Relaxed surfaces of Er2V2O7 (Fd-3m)

Miller indices refer to the conventional cell with roughly a = 9.9 Å. A slab's termination, or an adsorbate's site, needn't be the most stable one. Unless it was free, the lattice is the bulk crystal's, which may come from another functional.

A (111) slab (16 Er, 56 O and 16 V atoms, net moment 16 μB), relaxed in r2SCAN with the first 38 atoms held:
88
Lattice="7.021 0 0 0 12.1608 0 0 0 25.3121" pbc="T T F"
O 5.266 5.067 10.257
O 1.755 11.147 10.257
Er 1.755 1.013 10.973
V 5.266 1.013 10.973
Er 0 4.054 10.973
Er 3.511 4.054 10.973
V 1.755 7.094 10.973
Er 5.266 7.094 10.973
Er 0 10.134 10.973
Er 3.511 10.134 10.973
O 1.755 3.04 11.69
O 5.266 9.121 11.69
O 3.816 0.177 11.939
O 6.715 0.177 11.939
O 5.266 2.687 11.939
O 0.306 6.257 11.939
O 3.205 6.257 11.939
O 1.755 8.767 11.939
O 1.755 0.66 13.373
O 3.816 4.23 13.373
O 6.715 4.23 13.373
O 5.266 6.741 13.373
O 0.306 10.311 13.373
O 3.205 10.311 13.373
V 0 0 13.84
V 3.511 0 13.84
Er 1.755 3.04 13.84
V 5.266 3.04 13.84
V 0 6.08 13.84
V 3.511 6.08 13.84
V 1.755 9.121 13.84
Er 5.266 9.121 13.84
O 3.816 1.85 14.306
O 6.715 1.85 14.306
O 1.755 5.42 14.306
O 0.306 7.931 14.306
O 3.205 7.931 14.306
O 5.266 11.501 14.306
O 5.299 2.488 7.48
O 0.275 6.415 7.479
O 3.066 6.38 7.486
O 3.932 0.045 7.566
O 1.665 8.863 7.744
O 6.231 9.673 7.684
O 6.827 0.036 7.815
O 1.84 1.483 7.997
Er 1.936 11.19 8.005
V 3.65 2.014 8.134
V 6.985 1.953 8.148
Er 5.238 5.152 8.079
V 6.978 8.017 8.13
V 5.289 11.139 8.141
V 1.761 5.155 8.188
O 0.255 3.975 8.301
V 3.32 8.073 8.261
O 3.303 3.966 8.464
O 3.754 9.903 8.537
O 5.174 7.321 8.587
O 0.236 8.059 9.949
O 3.738 1.834 9.961
O 6.846 1.913 9.961
O 1.723 5.399 9.984
O 3.215 7.924 10.048
O 5.343 11.349 9.963
O 5.266 3.419 15.64
O 3.835 5.889 15.64
O 6.692 5.893 15.637
O 1.755 9.499 15.638
O 0.326 11.967 15.641
O 3.18 11.976 15.637
O 1.755 3.04 15.981
O 5.265 9.121 15.982
Er 3.584 2.02 16.57
Er 6.978 1.966 16.57
Er 1.729 5.134 16.57
Er 0.07 8.096 16.57
Er 3.465 8.051 16.57
Er 5.233 11.215 16.569
V 5.264 5.067 16.994
V 1.751 11.148 16.994
O 5.265 1.013 17.37
O 1.754 7.094 17.37
O 1.747 0.628 17.591
O 3.845 4.242 17.592
O 6.688 4.252 17.589
O 5.26 6.708 17.589
O 0.337 10.32 17.593
O 3.178 10.332 17.587

A (331) slab (20 Er, 70 O and 20 V atoms, net moment 20 μB), relaxed in r2SCAN with the first 43 atoms held:
110
Lattice="7.021 0 0 3.5105 15.302 0 0 0 27.0666" pbc="T T F"
O 3.205 2.486 11.652
O 7.327 2.486 11.652
O 5.266 8.072 11.825
O 1.755 7.651 11.924
O 3.816 0.07 12.222
O 6.715 0.07 12.222
Er 3.511 6.443 12.209
Er 7.021 6.443 12.209
O 3.205 12.816 12.196
O 7.327 12.816 12.196
Er 5.266 14.094 12.209
V 8.776 14.094 12.209
O 5.266 5.235 12.494
O 1.755 4.814 12.593
O 3.816 10.4 12.765
O 6.715 10.4 12.765
O 5.266 2.398 13.162
V 3.511 1.611 13.348
V 7.021 1.611 13.348
V 5.266 9.262 13.348
Er 8.776 9.262 13.348
O 1.755 0.824 13.533
O 3.816 8.124 13.93
O 6.715 8.124 13.93
O 8.776 13.71 14.103
O 5.266 13.289 14.202
O 3.205 3.151 14.474
O 7.327 3.151 14.474
V 1.755 4.43 14.487
Er 5.266 4.43 14.487
O 3.205 5.708 14.5
O 7.327 5.708 14.5
Er 3.511 12.081 14.487
Er 7.021 12.081 14.487
O 8.776 10.872 14.771
O 5.266 10.451 14.871
O 3.816 0.735 15.043
O 6.715 0.735 15.043
O 8.776 8.035 15.44
V 3.511 7.248 15.626
V 7.021 7.248 15.626
Er 5.266 14.899 15.626
V 8.776 14.899 15.626
O 3.257 1.906 7.553
O 7.275 1.906 7.553
O 3.21 4.43 7.628
O 7.322 4.43 7.628
Er 5.266 3.247 7.722
V 1.755 2.82 7.784
O 7.257 14.286 8.206
O 10.295 14.286 8.206
O 1.755 6.497 8.749
V 8.776 13.555 8.818
V 3.401 5.586 8.978
V 7.13 5.586 8.978
Er 5.266 13.061 8.983
O 5.266 4.843 9.12
O 5.266 2.082 9.5
O 3.112 12.165 9.486
O 7.419 12.165 9.486
O 1.755 2.345 9.564
Er 3.502 0.78 9.652
Er 7.03 0.78 9.652
O 3.898 7.165 9.81
O 6.634 7.165 9.81
Er 8.776 8.47 9.909
O 3.822 9.631 9.91
O 6.71 9.631 9.91
V 5.266 8.584 10.084
O 5.266 14.817 10.119
O 8.776 14.647 10.262
O 3.188 4.742 10.559
O 7.343 4.742 10.559
O 5.266 12.056 10.885
V 3.445 11.304 11.023
V 7.087 11.304 11.023
Er 5.266 3.549 11.127
V 1.755 3.537 11.195
O 8.776 10.411 11.247
O 5.266 6.44 15.778
O 3.352 13.729 16.2
O 7.18 13.729 16.2
O 1.755 4.033 16.353
O 5.266 3.565 16.464
Er 3.453 2.364 16.636
Er 7.079 2.364 16.636
O 3.813 8.746 16.75
O 6.719 8.746 16.75
Er 8.776 9.909 16.783
O 3.681 11.26 16.906
O 6.85 11.26 16.906
V 5.266 9.991 17.018
O 5.266 0.666 17.055
O 1.755 1.165 17.064
O 3.21 6.296 17.234
O 7.322 6.296 17.234
Er 5.266 5.27 17.787
V 3.505 12.839 17.786
V 7.027 12.839 17.786
V 1.755 4.957 18.145
O 5.266 13.192 18.218
O 8.776 12.788 18.351
O 3.18 4.02 18.457
O 7.351 4.02 18.457
O 5.266 9.586 18.676
Er 3.462 7.828 18.792
Er 7.07 7.828 18.792
O 8.776 9.137 18.773
O 1.755 6.309 19.323
O 5.266 6.776 19.298

A (110) slab (12 Er, 42 O and 12 V atoms, net moment 12 μB), relaxed in r2SCAN with the first 22 atoms held:
66
Lattice="7.021 0 0 0 9.9293 0 0 0 24.3622" pbc="T T F"
O 0.306 3.723 11.151
O 3.205 3.723 11.151
O 3.816 6.206 11.151
O 6.715 6.206 11.151
V 1.755 2.482 11.456
Er 5.266 2.482 11.456
Er 1.755 7.447 11.456
V 5.266 7.447 11.456
O 0.306 1.241 11.762
O 3.205 1.241 11.762
O 3.816 8.688 11.762
O 6.715 8.688 11.762
V 0 0 13.212
V 3.511 0 13.212
O 5.266 0.809 13.212
O 1.755 3.291 13.212
O 5.266 3.723 13.212
Er 0 4.965 13.212
Er 3.511 4.965 13.212
O 1.755 6.206 13.212
O 5.266 6.638 13.212
O 1.755 9.121 13.212
O 0.224 1.417 7.614
O 3.287 1.417 7.614
O 3.734 8.512 7.614
O 6.798 8.512 7.614
V 1.755 2.243 8.042
V 5.266 7.686 8.042
Er 5.266 2.708 8.057
Er 1.755 7.222 8.057
O 0.428 3.734 8.367
O 3.083 3.734 8.367
O 3.939 6.195 8.367
O 6.593 6.195 8.367
Er 0 0 9.521
Er 3.511 0 9.521
O 5.266 1.322 9.602
V 0 4.965 9.599
V 3.511 4.965 9.599
O 1.755 8.607 9.602
O 1.755 1.507 9.7
O 5.266 4.144 9.702
O 1.755 5.785 9.702
O 5.266 8.422 9.7
O 0.301 1.239 14.638
O 3.21 1.239 14.638
O 3.811 8.691 14.638
O 6.721 8.691 14.638
Er 5.266 2.357 14.923
Er 1.755 7.572 14.923
V 1.755 2.425 15.117
V 5.266 7.504 15.117
O 0.163 3.667 15.345
O 3.348 3.667 15.345
O 3.673 6.262 15.345
O 6.858 6.262 15.345
Er 0 0 16.474
Er 3.511 0 16.474
V 0 4.965 16.616
V 3.511 4.965 16.616
O 5.266 1.214 16.735
O 1.755 1.633 16.685
O 5.266 8.296 16.685
O 1.755 8.716 16.735
O 5.266 4.787 17.158
O 1.755 5.142 17.158
